Relaxed crystal structures

Ag2ZnScF7 (Imm2), relaxed in r2SCAN:
{"group": "Imm2", "cell": {"a": 7.445, "b": 10.61, "c": 7.785}, "sites": [["Ag", "4c", 0.2431, 0, 0], ["Ag", "4d", 0, 0.2635, 0.2146], ["Zn", "4c", 0.2477, 0, 0.4661], ["Sc", "4d", 0, 0.2485, 0.7186], ["F", "2a", 0, 0, 0.3762], ["F", "2b", 0, 0.5, 0.0489], ["F", "4d", 0, 0.1552, 0.948], ["F", "4d", 0, 0.3474, 0.4932], ["F", "8e", 0.1979, 0.133, 0.6458], ["F", "8e", 0.1999, 0.3663, 0.7857]]}

Ag8Zn3Sc4VF28 (P-1), relaxed in r2SCAN:
{"group": "P-1", "cell": {"a": 7.474, "b": 7.795, "c": 10.529, "alpha": 90.09, "beta": 90.03, "gamma": 90.05}, "sites": [["Ag", "1a", 0, 0, 0], ["Ag", "1d", 0.5, 0, 0], ["Ag", "1g", 0, 0.5, 0.5], ["Ag", "1h", 0.5, 0.5, 0.5], ["Ag", "2i", 0.2472, 0.2596, 0.7269], ["Ag", "2i", 0.2486, 0.2446, 0.2188], ["Zn", "1b", 0, 0, 0.5], ["Zn", "1c", 0, 0.5, 0], ["Zn", "1e", 0.5, 0.5, 0], ["Sc", "2i", 0.2489, 0.7715, 0.7585], ["Sc", "2i", 0.2501, 0.727, 0.2571], ["V", "1f", 0.5, 0, 0.5], ["F", "2i", 0.0392, 0.6516, 0.154], ["F", "2i", 0.0405, 0.8501, 0.6538], ["F", "2i", 0.063, 0.7037, 0.8876], ["F", "2i", 0.0669, 0.7978, 0.3882], ["F", "2i", 0.2481, 0.5513, 0.6584], ["F", "2i", 0.2492, 0.9491, 0.1598], ["F", "2i", 0.2497, 0.0893, 0.5136], ["F", "2i", 0.2497, 0.4161, 0.0116], ["F", "2i", 0.2519, 0.0037, 0.8502], ["F", "2i", 0.2519, 0.4955, 0.3494], ["F", "2i", 0.4382, 0.7018, 0.8851], ["F", "2i", 0.4391, 0.7975, 0.3862], ["F", "2i", 0.459, 0.8467, 0.6514], ["F", "2i", 0.4606, 0.6541, 0.1525]]}

Ag8Zn4Sc3NbF28 (P1), relaxed in r2SCAN:
{"group": "P1", "cell": {"a": 7.485, "b": 7.57, "c": 10.762, "alpha": 91.29, "beta": 89.73, "gamma": 90.99}, "sites": [["Ag", "1a", 0.2431, 0.9908, 0], ["Ag", "1a", 0.7683, 0.9968, -0.005], ["Ag", "1a", 0.4971, 0.6897, 0.2356], ["Ag", "1a", 0.4861, 0.6668, 0.7664], ["Ag", "1a", 0.8295, 0.4448, 0.4554], ["Ag", "1a", 0.2274, 0.4318, 0.475], ["Ag", "1a", -0.0009, 0.2196, 0.5971], ["Ag", "1a", 0.0266, 0.1949, 0.338], ["Zn", "1a", 0.2499, 0.4488, 0.0038], ["Zn", "1a", 0.7506, 0.4692, -0.0136], ["Zn", "1a", 0.7229, 0.911, 0.4841], ["Zn", "1a", 0.267, 0.9104, 0.4897], ["Nb", "1a", -0.0123, 0.739, 0.7252], ["Sc", "1a", -0.0022, 0.7152, 0.2173], ["Sc", "1a", 0.5151, 0.1938, 0.2403], ["Sc", "1a", 0.4937, 0.1836, 0.7455], ["F", "1a", 0.001, 0.4102, -0.0233], ["F", "1a", 0.4936, 0.5453, -0.0225], ["F", "1a", 0.5252, 0.4195, 0.3432], ["F", "1a", 0.4611, 0.3995, 0.6477], ["F", "1a", -0.0048, 0.4903, 0.7324], ["F", "1a", -0.0138, 0.4624, 0.2274], ["F", "1a", 0.1606, 0.7348, 0.8597], ["F", "1a", 0.7843, 0.6864, 0.1024], ["F", "1a", 0.8137, 0.6982, 0.8617], ["F", "1a", 0.2136, 0.6783, 0.1049], ["F", "1a", 0.6884, 0.2822, 0.1125], ["F", "1a", 0.3057, 0.259, 0.8719], ["F", "1a", 0.3087, 0.2831, 0.1396], ["F", "1a", 0.6909, 0.2932, 0.8477], ["F", "1a", 0.4939, 0.7876, 0.4806], ["F", "1a", -0.0125, -0.1147, 0.5643], ["F", "1a", -0.0398, 0.9764, 0.7892], ["F", "1a", 0.0077, 0.9729, 0.1659], ["F", "1a", 0.5026, 0.9676, 0.1371], ["F", "1a", 0.5108, 0.9621, 0.8487], ["F", "1a", 0.7016, 0.0777, 0.3459], ["F", "1a", 0.2991, 0.0535, 0.6413], ["F", "1a", 0.3411, 0.0786, 0.3604], ["F", "1a", 0.6732, 0.0742, 0.6221], ["F", "1a", 0.2131, 0.7004, 0.6332], ["F", "1a", 0.8127, 0.7385, 0.359], ["F", "1a", 0.7633, 0.6909, 0.6346], ["F", "1a", 0.1765, 0.7464, 0.3596]]}

Ag8Zn3Sc4ZrF28 (P1), relaxed in r2SCAN:
{"group": "P1", "cell": {"a": 7.543, "b": 7.702, "c": 10.623, "alpha": 92.3, "beta": 87.97, "gamma": 90.44}, "sites": [["Ag", "1a", 0.2431, 0.9908, 0], ["Ag", "1a", 0.7713, 0.9779, -0.0023], ["Ag", "1a", 0.5314, 0.6976, 0.256], ["Ag", "1a", 0.5039, 0.6922, 0.7425], ["Ag", "1a", 0.8082, 0.4363, 0.4981], ["Ag", "1a", 0.1974, 0.4498, 0.4778], ["Ag", "1a", 0.0181, 0.212, 0.6081], ["Ag", "1a", 0.0033, 0.2149, 0.348], ["Zr", "1a", 0.239, 0.4687, 1.0388], ["Zn", "1a", 0.7591, 0.4573, 0.0106], ["Zn", "1a", 0.7523, 0.8973, 0.5052], ["Zn", "1a", 0.2734, 0.9056, 0.5055], ["Sc", "1a", -0.0037, 0.6878, 0.7693], ["Sc", "1a", 0.02, 0.7441, 0.2619], ["Sc", "1a", 0.5245, 0.1782, 0.2613], ["Sc", "1a", 0.5145, 0.1899, 0.7553], ["F", "1a", 0.0083, 0.3558, -0.0046], ["F", "1a", 0.5013, 0.538, 0.0426], ["F", "1a", 0.4963, 0.4017, 0.3586], ["F", "1a", 0.5348, 0.406, 0.6609], ["F", "1a", -0.0036, 0.4394, 0.7556], ["F", "1a", 0.1003, 0.4786, 0.2115], ["F", "1a", 0.208, 0.6299, 0.8897], ["F", "1a", 0.8524, 0.6609, 0.1229], ["F", "1a", 0.7771, 0.6491, 0.8852], ["F", "1a", 0.2245, 0.7245, 0.114], ["F", "1a", 0.7138, 0.2895, 0.1512], ["F", "1a", 0.3284, 0.3023, 0.8878], ["F", "1a", 0.3329, 0.2589, 0.1337], ["F", "1a", 0.686, 0.27, 0.8867], ["F", "1a", 0.5107, 0.8031, 0.5179], ["F", "1a", 0.0124, -0.0958, 0.4446], ["F", "1a", 0.0107, 0.925, 0.8551], ["F", "1a", 0.0074, 0.9752, 0.1912], ["F", "1a", 0.5282, 0.9674, 0.1403], ["F", "1a", 0.4915, 0.9668, 0.8509], ["F", "1a", 0.6944, 0.0539, 0.3659], ["F", "1a", 0.319, 0.088, 0.6442], ["F", "1a", 0.3304, 0.0618, 0.3634], ["F", "1a", 0.7089, 0.0743, 0.647], ["F", "1a", 0.1914, 0.7371, 0.6384], ["F", "1a", 0.7966, 0.6907, 0.3654], ["F", "1a", 0.8212, 0.7294, 0.6358], ["F", "1a", 0.2458, 0.7105, 0.3607]]}

Ag8Zn3Sc4VF28 (P-1), relaxed in r2SCANh:
{"group": "P-1", "cell": {"a": 7.467, "b": 7.776, "c": 10.521, "alpha": 90.12, "beta": 90.19, "gamma": 90.08}, "sites": [["Ag", "1a", 0, 0, 0], ["Ag", "1d", 0.5, 0, 0], ["Ag", "1g", 0, 0.5, 0.5], ["Ag", "1h", 0.5, 0.5, 0.5], ["Ag", "2i", 0.2459, 0.256, 0.7248], ["Ag", "2i", 0.2495, 0.2433, 0.2216], ["Zn", "1b", 0, 0, 0.5], ["Zn", "1c", 0, 0.5, 0], ["Zn", "1e", 0.5, 0.5, 0], ["Sc", "2i", 0.2491, 0.7704, 0.7586], ["Sc", "2i", 0.2517, 0.7267, 0.2568], ["V", "1f", 0.5, 0, 0.5], ["F", "2i", 0.0393, 0.6538, 0.1532], ["F", "2i", 0.041, 0.8493, 0.654], ["F", "2i", 0.062, 0.7028, 0.8871], ["F", "2i", 0.0702, 0.7983, 0.3876], ["F", "2i", 0.2455, 0.0929, 0.5154], ["F", "2i", 0.2469, 0.5497, 0.6587], ["F", "2i", 0.25, 0.0024, 0.8516], ["F", "2i", 0.2497, 0.417, 0.0138], ["F", "2i", 0.2499, 0.4954, 0.349], ["F", "2i", 0.2513, 0.9489, 0.1589], ["F", "2i", 0.4369, 0.7025, 0.8871], ["F", "2i", 0.4412, 0.792, 0.3862], ["F", "2i", 0.4597, 0.8437, 0.6544], ["F", "2i", 0.4623, 0.6535, 0.1528]]}

Ag8Zn3NiSc4F28 (P-1), relaxed in r2SCAN:
{"group": "P-1", "cell": {"a": 7.454, "b": 7.768, "c": 10.479, "alpha": 90.04, "beta": 90.05, "gamma": 90.25}, "sites": [["Ag", "1a", 0, 0, 0], ["Ag", "1d", 0.5, 0, 0], ["Ag", "1g", 0, 0.5, 0.5], ["Ag", "1h", 0.5, 0.5, 0.5], ["Ag", "2i", 0.2495, 0.2432, 0.7786], ["Ag", "2i", 0.2505, 0.2582, 0.2812], ["Zn", "1b", 0, 0, 0.5], ["Zn", "1c", 0, 0.5, 0], ["Zn", "1e", 0.5, 0.5, 0], ["Ni", "1f", 0.5, 0, 0.5], ["Sc", "2i", 0.2505, 0.7274, 0.7417], ["Sc", "2i", 0.2507, 0.7755, 0.2429], ["F", "2i", 0.0363, 0.8496, 0.3443], ["F", "2i", 0.0377, 0.6499, 0.8439], ["F", "2i", 0.0636, 0.7945, 0.6109], ["F", "2i", 0.0654, 0.7058, 0.1112], ["F", "2i", 0.2492, 0.5542, 0.3426], ["F", "2i", 0.2491, 0.948, 0.8423], ["F", "2i", 0.2498, 0.4155, 0.9854], ["F", "2i", 0.251, 0.0843, 0.4851], ["F", "2i", 0.2517, 0.0075, 0.1496], ["F", "2i", 0.2522, 0.4948, 0.6485], ["F", "2i", 0.4359, 0.7994, 0.6109], ["F", "2i", 0.4374, 0.7042, 0.1135], ["F", "2i", 0.4628, 0.6528, 0.8452], ["F", "2i", 0.4633, 0.8508, 0.347]]}

Ag8Zn3Sc4TiF28 (Pm), relaxed in r2SCAN:
{"group": "Pm", "cell": {"a": 7.483, "b": 10.897, "c": 7.657, "beta": 90.79}, "sites": [["Ag", "1a", 0, 0, 0], ["Ag", "1a", 0.3838, 0, 0.9864], ["Ag", "1b", 0.3927, 0.5, 0.4902], ["Ag", "1b", 0.9106, 0.5, 0.4992], ["Ag", "2c", 0.1761, 0.1264, 0.7572], ["Ag", "2c", 0.6498, 0.2397, 0.2331], ["Zn", "1a", 0.4089, 0, 0.436], ["Zn", "1a", 0.8898, 0, 0.4424], ["Zn", "1b", 0.901, 0.5, 0.9902], ["Sc", "2c", 0.1396, 0.2626, 0.2298], ["Sc", "2c", 0.6628, 0.2477, 0.7172], ["Ti", "1b", 0.4018, 0.5, 0.9818], ["F", "1a", 0.1506, 0, 0.4737], ["F", "1a", 0.6488, 0, 0.3365], ["F", "1b", 0.1655, 0.5, 0.915], ["F", "1b", 0.636, 0.5, 0.0639], ["F", "2c", 0.1319, 0.267, 0.9791], ["F", "2c", 0.1629, 0.3456, 0.4617], ["F", "2c", 0.3458, 0.1428, 0.2603], ["F", "2c", 0.36, 0.3851, 0.1644], ["F", "2c", 0.4597, 0.3765, 0.8205], ["F", "2c", 0.472, 0.1418, 0.6033], ["F", "2c", 0.6427, 0.1614, 0.9424], ["F", "2c", 0.6425, 0.3564, 0.5008], ["F", "2c", 0.8344, 0.3751, 0.808], ["F", "2c", 0.8468, 0.1409, 0.6104], ["F", "2c", 0.929, 0.3819, 0.194], ["F", "2c", 0.9482, 0.1351, 0.2582]]}

Ag8Zn3CoSc4F28 (P-1), relaxed in r2SCAN:
{"group": "P-1", "cell": {"a": 7.46, "b": 7.779, "c": 10.496, "alpha": 90, "beta": 90.09, "gamma": 90.04}, "sites": [["Ag", "1a", 0, 0, 0], ["Ag", "1d", 0.5, 0, 0], ["Ag", "1g", 0, 0.5, 0.5], ["Ag", "1h", 0.5, 0.5, 0.5], ["Ag", "2i", 0.2488, 0.2582, 0.7211], ["Ag", "2i", 0.2501, 0.2424, 0.2195], ["Zn", "1b", 0, 0, 0.5], ["Zn", "1c", 0, 0.5, 0], ["Zn", "1e", 0.5, 0.5, 0], ["Co", "1f", 0.5, 0, 0.5], ["Sc", "2i", 0.2493, 0.7742, 0.7578], ["Sc", "2i", 0.251, 0.7252, 0.2583], ["F", "2i", 0.0361, 0.8504, 0.656], ["F", "2i", 0.0378, 0.6504, 0.1555], ["F", "2i", 0.0642, 0.7055, 0.889], ["F", "2i", 0.0667, 0.7951, 0.3894], ["F", "2i", 0.2475, 0.5531, 0.6583], ["F", "2i", 0.2493, 0.0862, 0.5165], ["F", "2i", 0.2499, 0.4155, 0.0141], ["F", "2i", 0.2504, 0.4925, 0.3504], ["F", "2i", 0.2506, 0.0064, 0.851], ["F", "2i", 0.2506, 0.9467, 0.1589], ["F", "2i", 0.4363, 0.7048, 0.8878], ["F", "2i", 0.4385, 0.7927, 0.3886], ["F", "2i", 0.4615, 0.8472, 0.6537], ["F", "2i", 0.463, 0.6509, 0.1547]]}

Ag8Zn4MnSc3F28 (Pm), relaxed in r2SCAN:
{"group": "Pm", "cell": {"a": 7.777, "b": 7.403, "c": 10.519, "beta": 90.13}, "sites": [["Ag", "1a", 0, 0, 0], ["Ag", "1a", 0.0007, 0, 0.4965], ["Ag", "1b", 0.4894, 0.5, 0.0273], ["Ag", "1b", 0.4945, 0.5, 0.5423], ["Ag", "2c", 0.2394, 0.2473, 0.2689], ["Ag", "2c", 0.7519, 0.244, 0.7728], ["Zn", "2c", 0.2521, 0.2483, 0.7714], ["Zn", "2c", 0.742, 0.2511, 0.2671], ["Mn", "1a", 0.4854, 0, 0.0269], ["Sc", "1a", 0.5124, 0, 0.5229], ["Sc", "1b", 0.0089, 0.5, 0.5157], ["Sc", "1b", 0.9843, 0.5, 0.0158], ["F", "1a", 0.1612, 0, 0.7737], ["F", "1a", 0.2469, 0, 0.1284], ["F", "1a", 0.2852, 0, 0.4319], ["F", "1a", 0.7163, 0, 0.9218], ["F", "1a", 0.7453, 0, 0.6111], ["F", "1a", 0.8225, 0, 0.2839], ["F", "1b", 0.2107, 0.5, 0.1109], ["F", "1b", 0.2373, 0.5, 0.4158], ["F", "1b", 0.3445, 0.5, 0.7789], ["F", "1b", 0.6534, 0.5, 0.2462], ["F", "1b", 0.7541, 0.5, 0.9222], ["F", "1b", 0.7882, 0.5, 0.6182], ["F", "2c", 0.0556, 0.3096, 0.8896], ["F", "2c", 0.0963, 0.2972, 0.6223], ["F", "2c", 0.4116, 0.1856, 0.9209], ["F", "2c", 0.45, 0.1927, 0.652], ["F", "2c", 0.5525, 0.1805, 0.1393], ["F", "2c", 0.5734, 0.2117, 0.4115], ["F", "2c", 0.9134, 0.2925, 0.126], ["F", "2c", 0.9323, 0.3101, 0.3919]]}

Ag8Zn4Sc3MoF28 (Pm), relaxed in r2SCAN:
{"group": "Pm", "cell": {"a": 7.746, "b": 7.472, "c": 10.569, "beta": 90.38}, "sites": [["Ag", "1a", 0, 0, 0], ["Ag", "1a", 0.0082, 0, 0.5025], ["Ag", "1b", 0.5026, 0.5, 0.4513], ["Ag", "1b", 0.5031, 0.5, 0.9518], ["Ag", "2c", 0.2412, 0.2492, 0.7288], ["Ag", "2c", 0.7525, 0.2474, 0.231], ["Zn", "2c", 0.2518, 0.2488, 0.2268], ["Zn", "2c", 0.7545, 0.2497, 0.7274], ["Sc", "1a", 0.4853, 0, 0.9717], ["Sc", "1a", 0.52, 0, 0.4736], ["Sc", "1b", 0.0207, 0.5, 0.4819], ["Mo", "1b", 0.9851, 0.5, 0.9849], ["F", "1a", 0.1667, 0, 0.2178], ["F", "1a", 0.2561, 0, 0.8737], ["F", "1a", 0.2975, 0, 0.5712], ["F", "1a", 0.7059, 0, 0.0744], ["F", "1a", 0.7523, 0, 0.3821], ["F", "1a", 0.8385, 0, 0.7125], ["F", "1b", 0.2119, 0.5, 0.8843], ["F", "1b", 0.2518, 0.5, 0.578], ["F", "1b", 0.332, 0.5, 0.2362], ["F", "1b", 0.6756, 0.5, 0.7462], ["F", "1b", 0.7541, 0.5, 0.0822], ["F", "1b", 0.7953, 0.5, 0.3847], ["F", "2c", 0.0416, 0.3009, 0.1118], ["F", "2c", 0.095, 0.2915, 0.3764], ["F", "2c", 0.4048, 0.2089, 0.0754], ["F", "2c", 0.4531, 0.1881, 0.344], ["F", "2c", 0.5609, 0.1887, 0.8475], ["F", "2c", 0.592, 0.2112, 0.5786], ["F", "2c", 0.9292, 0.2844, 0.8714], ["F", "2c", 0.9501, 0.3116, 0.608]]}

Ag8Zn4MnSc3F28 (Pm), relaxed in r2SCANh:
{"group": "Pm", "cell": {"a": 7.773, "b": 7.395, "c": 10.516, "beta": 90.19}, "sites": [["Ag", "1a", 0, 0, 0], ["Ag", "1a", 0.0025, 0, 0.502], ["Ag", "1b", 0.4931, 0.5, 0.5252], ["Ag", "1b", 0.4958, 0.5, 0.0375], ["Ag", "2c", 0.2408, 0.2471, 0.7677], ["Ag", "2c", 0.7526, 0.2448, 0.2717], ["Zn", "2c", 0.2534, 0.2485, 0.2707], ["Zn", "2c", 0.7441, 0.2507, 0.7662], ["Mn", "1a", 0.4901, 0, 0.5243], ["Sc", "1a", 0.5102, 0, 0.021], ["Sc", "1b", 0.0079, 0.5, 0.0159], ["Sc", "1b", 0.9888, 0.5, 0.5159], ["F", "1a", 0.1639, 0, 0.2723], ["F", "1a", 0.2538, 0, 0.6256], ["F", "1a", 0.2825, 0, 0.9302], ["F", "1a", 0.721, 0, 0.4199], ["F", "1a", 0.7417, 0, 0.1102], ["F", "1a", 0.8256, 0, 0.7818], ["F", "1b", 0.2154, 0.5, 0.6109], ["F", "1b", 0.2351, 0.5, 0.9164], ["F", "1b", 0.345, 0.5, 0.2788], ["F", "1b", 0.6561, 0.5, 0.7463], ["F", "1b", 0.7595, 0.5, 0.4221], ["F", "1b", 0.7863, 0.5, 0.1171], ["F", "2c", 0.0601, 0.3082, 0.3915], ["F", "2c", 0.0932, 0.2985, 0.1244], ["F", "2c", 0.417, 0.1846, 0.4178], ["F", "2c", 0.4476, 0.1942, 0.1483], ["F", "2c", 0.5583, 0.1806, 0.6356], ["F", "2c", 0.5721, 0.209, 0.9077], ["F", "2c", 0.9185, 0.2943, 0.6278], ["F", "2c", 0.9311, 0.309, 0.8935]]}
